Relaxed structures: Cmcm NaAlF4(010) on Immm Rb2PtS2(001)

4 cells of NaAlF4(010) on 3 of Rb2PtS2(001), with [100] along [100]; the film is strained by +4.5% and +1.0% in the plane and −1.6% along its normal. The learned potential PET-MAD placed the film on the substrate, for up to three pairs of terminations. DFT then relaxed up to 6 Å on each side of the interface, with the rest of the substrate held and the rest of the film rigid, and the same atoms of each slab alone.

The interface (24 Al, 96 F, 24 Na, 15 Pt, 30 Rb and 30 S atoms), relaxed in r2SCAN+rVV10:
219
Lattice="3.6415 0 0 0 21.7868 0 0 0 60.48" pbc="T T F"
Rb 1.82 3.635 7.887
Rb 1.82 10.897 7.887
Rb 1.82 18.159 7.887
Pt 1.814 0.001 9.549
S 3.637 1.522 9.548
S 3.634 5.741 9.548
Pt 1.814 7.263 9.549
S 3.637 8.785 9.548
S 3.634 13.003 9.548
Pt 1.814 14.526 9.549
S 3.637 16.047 9.548
S 3.634 20.265 9.548
Rb 1.814 3.631 11.505
Rb 1.814 10.893 11.505
Rb 1.814 18.155 11.505
Rb 0.001 -0.001 12.583
Rb 0.001 7.261 12.583
Rb 0.001 14.524 12.583
S 1.821 2.104 14.483
Pt 0 3.631 14.483
S 1.821 5.158 14.483
S 1.821 9.367 14.483
Pt 0 10.893 14.483
S 1.821 12.42 14.483
S 1.821 16.629 14.483
Pt 0 18.156 14.483
S 1.821 19.682 14.483
Rb 0 0 16.36
Rb 0 7.262 16.36
Rb 0 14.524 16.36
Rb 1.821 3.631 17.501
Rb 1.821 10.893 17.501
Rb 1.821 18.156 17.501
Pt 1.821 0 19.379
S 0 1.527 19.379
S 0 5.736 19.379
Pt 1.821 7.262 19.379
S 0 8.789 19.379
S 0 12.998 19.379
Pt 1.821 14.524 19.379
S 0 16.051 19.379
S 0 20.26 19.379
Rb 1.821 3.631 21.256
Rb 1.821 10.893 21.256
Rb 1.821 18.156 21.256
Rb 0 0 22.397
Rb 0 7.262 22.397
Rb 0 14.524 22.397
S 1.821 2.104 24.275
Pt 0 3.631 24.275
S 1.821 5.158 24.275
S 1.821 9.367 24.275
Pt 0 10.893 24.275
S 1.821 12.42 24.275
S 1.821 16.629 24.275
Pt 0 18.156 24.275
S 1.821 19.682 24.275
Rb 0.008 21.766 26.109
Rb 0.003 7.232 26.156
Rb 0.003 14.549 26.191
Rb 1.833 10.9 27.246
Rb 1.85 3.667 27.333
Rb 1.849 18.097 27.341
S 0.05 1.468 29.023
S 0.015 8.789 29.059
S 0.014 12.998 29.099
S 0.049 20.24 29.121
Pt 1.87 21.745 29.126
Pt 1.836 7.283 29.193
Pt 1.834 14.505 29.275
S 0.018 5.74 29.4
S 0.016 16.031 29.479
Rb 1.832 10.907 30.92
Rb 1.892 3.026 31.133
Rb 1.877 18.483 31.086
Na 1.966 6.293 31.803
Na 1.991 15.396 32.053
Na 1.929 21.527 32.7
F 0.107 1.151 32.987
F 0.141 6.681 32.988
F 0.153 14.48 33.004
F 0.085 17.45 32.993
F 0.101 19.983 32.996
F 0.091 3.671 33.053
F 0.124 11.916 33.11
F 0.137 9.227 33.162
Na 1.963 10.525 34.032
Al 0.103 2.412 34.27
Al 0.134 7.832 34.278
Al 0.133 13.284 34.253
Al 0.098 18.693 34.253
F 1.919 18.727 34.328
F 1.924 2.349 34.358
F 1.955 7.925 34.397
F 1.953 13.182 34.385
F 0.108 1.004 35.507
F 0.126 6.512 35.53
F 0.129 11.847 35.529
F 0.124 14.576 35.539
F 0.109 17.343 35.52
F 0.106 20.061 35.518
F 0.113 3.729 35.559
F 0.129 9.228 35.567
F 1.94 5.133 36.692
F 1.945 10.555 36.681
F 1.939 15.971 36.689
F 1.935 21.435 36.69
Al 0.12 5.098 36.763
Al 0.125 10.552 36.822
Al 0.118 16.001 36.763
Al 0.114 21.442 36.762
F 0.12 0.923 38.031
F 0.118 3.841 38.033
F 0.12 6.37 38.031
F 0.118 9.288 38.033
F 0.12 11.816 38.031
F 0.118 14.735 38.033
F 0.12 17.263 38.031
F 0.118 20.182 38.033
Na 1.94 2.382 38.344
Na 1.94 7.829 38.344
Na 1.94 13.276 38.344
Na 1.94 18.723 38.344
Na 0.119 5.106 39.995
Na 0.119 10.552 39.995
Na 0.119 15.999 39.995
Na 0.119 21.446 39.995
F 1.941 1.118 40.307
F 1.94 3.645 40.307
F 1.941 6.565 40.307
F 1.94 9.092 40.307
F 1.941 12.011 40.307
F 1.94 14.539 40.307
F 1.941 17.458 40.307
F 1.94 19.985 40.307
F 0.111 2.375 41.65
Al 1.933 2.381 41.564
F 0.111 7.822 41.65
Al 1.933 7.828 41.564
F 0.111 13.268 41.65
Al 1.933 13.275 41.564
F 0.111 18.715 41.65
Al 1.933 18.721 41.564
F 1.935 1.021 42.803
F 1.926 3.743 42.801
F 1.935 6.468 42.803
F 1.926 9.19 42.801
F 1.935 11.914 42.803
F 1.926 14.636 42.801
F 1.935 17.361 42.803
F 1.926 20.083 42.801
F 0.114 5.103 43.955
Al 1.935 5.105 44.039
F 0.114 10.549 43.955
Al 1.935 10.551 44.039
F 0.114 15.996 43.955
Al 1.935 15.998 44.039
F 0.114 21.443 43.955
Al 1.935 21.445 44.039
F 1.941 0.923 45.294
F 1.939 3.841 45.296
F 1.941 6.37 45.294
F 1.939 9.288 45.296
F 1.941 11.816 45.294
F 1.939 14.735 45.296
F 1.941 17.263 45.294
F 1.939 20.182 45.296
Na 0.119 2.382 45.607
Na 0.119 7.829 45.607
Na 0.119 13.276 45.607
Na 0.119 18.723 45.607
Na 1.94 5.106 47.258
Na 1.94 10.552 47.258
Na 1.94 15.999 47.258
Na 1.94 21.446 47.258
F 0.12 1.118 47.57
F 0.119 3.645 47.57
F 0.12 6.565 47.57
F 0.119 9.092 47.57
F 0.12 12.011 47.57
F 0.119 14.539 47.57
F 0.12 17.458 47.57
F 0.119 19.985 47.57
Al 0.12 2.382 48.824
Al 0.12 7.828 48.824
Al 0.12 13.275 48.824
Al 0.12 18.722 48.824
F 1.94 2.38 48.912
F 1.94 7.827 48.912
F 1.94 13.274 48.912
F 1.94 18.72 48.912
F 0.118 1.018 50.067
F 0.119 3.741 50.07
F 0.118 6.465 50.067
F 0.119 9.187 50.07
F 0.118 11.912 50.067
F 0.119 14.634 50.07
F 0.118 17.358 50.067
F 0.119 20.081 50.07
F 1.939 5.102 51.234
F 1.939 10.549 51.234
F 1.939 15.995 51.234
F 1.939 21.442 51.234
Al 0.119 5.106 51.353
Al 0.119 10.553 51.353
Al 0.119 15.999 51.353
Al 0.119 21.446 51.353
F 0.118 0.966 52.537
Na 1.937 2.385 52.491
F 0.117 3.805 52.544
F 0.118 6.413 52.537
Na 1.937 7.832 52.491
F 0.117 9.252 52.544
F 0.118 11.859 52.537
Na 1.937 13.279 52.491
F 0.117 14.699 52.544
F 0.118 17.306 52.537
Na 1.937 18.726 52.491
F 0.117 20.145 52.544

The strained slab of Cmcm NaAlF4(010) alone (24 Al, 96 F and 24 Na atoms), relaxed in r2SCAN+rVV10:
144
Lattice="3.6415 0 0 0 21.7868 0 0 0 33.6" pbc="T T F"
F 0.133 1.052 7.057
F 0.135 3.659 7.065
Na 1.953 5.078 7.11
F 0.133 6.497 7.056
F 0.134 9.106 7.066
Na 1.954 10.526 7.111
F 0.133 11.945 7.058
F 0.135 14.554 7.066
Na 1.954 15.973 7.111
F 0.135 17.393 7.057
F 0.135 20 7.065
Na 1.954 21.42 7.111
Al 0.135 2.352 8.249
Al 0.135 7.797 8.249
Al 0.135 13.245 8.25
Al 0.135 18.692 8.25
F 1.955 2.351 8.369
F 1.956 7.794 8.368
F 1.956 13.244 8.37
F 1.955 18.69 8.369
F 0.134 0.984 9.53
F 0.134 3.708 9.537
F 0.135 6.429 9.53
F 0.132 9.155 9.538
F 0.134 11.878 9.53
F 0.134 14.601 9.538
F 0.134 17.324 9.529
F 0.133 20.049 9.537
F 1.957 5.072 10.691
F 1.956 10.52 10.69
F 1.956 15.966 10.691
F 1.956 21.413 10.69
Al 0.137 5.073 10.778
Al 0.136 10.52 10.778
Al 0.136 15.967 10.778
Al 0.136 21.414 10.778
F 0.137 0.892 12.03
F 0.134 3.811 12.033
F 0.137 6.339 12.03
F 0.134 9.258 12.033
F 0.137 11.786 12.03
F 0.134 14.704 12.033
F 0.137 17.233 12.03
F 0.134 20.151 12.033
Na 1.957 2.352 12.344
Na 1.957 7.798 12.344
Na 1.957 13.245 12.344
Na 1.957 18.692 12.344
Na 0.136 5.075 13.995
Na 0.136 10.522 13.995
Na 0.136 15.968 13.995
Na 0.136 21.415 13.995
F 1.957 1.087 14.307
F 1.956 3.615 14.307
F 1.957 6.534 14.307
F 1.956 9.062 14.307
F 1.957 11.981 14.307
F 1.956 14.508 14.307
F 1.957 17.428 14.307
F 1.956 19.955 14.307
F 0.128 2.345 15.65
Al 1.949 2.351 15.564
F 0.128 7.791 15.65
Al 1.949 7.798 15.564
F 0.128 13.238 15.65
Al 1.949 13.244 15.564
F 0.128 18.685 15.65
Al 1.949 18.691 15.564
F 1.951 0.99 16.803
F 1.942 3.712 16.801
F 1.951 6.437 16.803
F 1.942 9.159 16.801
F 1.951 11.884 16.803
F 1.942 14.606 16.801
F 1.951 17.33 16.803
F 1.942 20.052 16.801
F 0.131 5.072 17.955
Al 1.951 5.074 18.039
F 0.131 10.519 17.955
Al 1.951 10.521 18.039
F 0.131 15.965 17.955
Al 1.951 15.967 18.039
F 0.131 21.412 17.955
Al 1.951 21.414 18.039
F 1.957 0.892 19.294
F 1.955 3.811 19.296
F 1.957 6.339 19.294
F 1.955 9.258 19.296
F 1.957 11.786 19.294
F 1.955 14.704 19.296
F 1.957 17.233 19.294
F 1.955 20.151 19.296
Na 0.136 2.352 19.607
Na 0.136 7.798 19.607
Na 0.136 13.245 19.607
Na 0.136 18.692 19.607
Na 1.957 5.075 21.258
Na 1.957 10.522 21.258
Na 1.957 15.968 21.258
Na 1.957 21.415 21.258
F 0.136 1.087 21.57
F 0.135 3.615 21.57
F 0.136 6.534 21.57
F 0.135 9.062 21.57
F 0.136 11.981 21.57
F 0.135 14.508 21.57
F 0.136 17.428 21.57
F 0.135 19.955 21.57
Al 0.137 2.351 22.824
Al 0.137 7.798 22.824
Al 0.137 13.244 22.824
Al 0.137 18.691 22.824
F 1.957 2.349 22.912
F 1.957 7.796 22.912
F 1.957 13.243 22.912
F 1.957 18.69 22.912
F 0.134 0.988 24.066
F 0.136 3.71 24.07
F 0.134 6.434 24.066
F 0.136 9.157 24.07
F 0.134 11.881 24.066
F 0.136 14.604 24.07
F 0.134 17.328 24.066
F 0.136 20.05 24.07
F 1.956 5.072 25.233
F 1.956 10.518 25.233
F 1.956 15.965 25.233
F 1.956 21.412 25.233
Al 0.135 5.075 25.352
Al 0.135 10.522 25.352
Al 0.135 15.969 25.352
Al 0.135 21.415 25.352
F 0.134 0.935 26.537
Na 1.953 2.355 26.491
F 0.133 3.775 26.544
F 0.134 6.382 26.537
Na 1.953 7.802 26.491
F 0.133 9.222 26.544
F 0.134 11.829 26.537
Na 1.953 13.248 26.491
F 0.133 14.668 26.544
F 0.134 17.275 26.537
Na 1.953 18.695 26.491
F 0.133 20.115 26.544
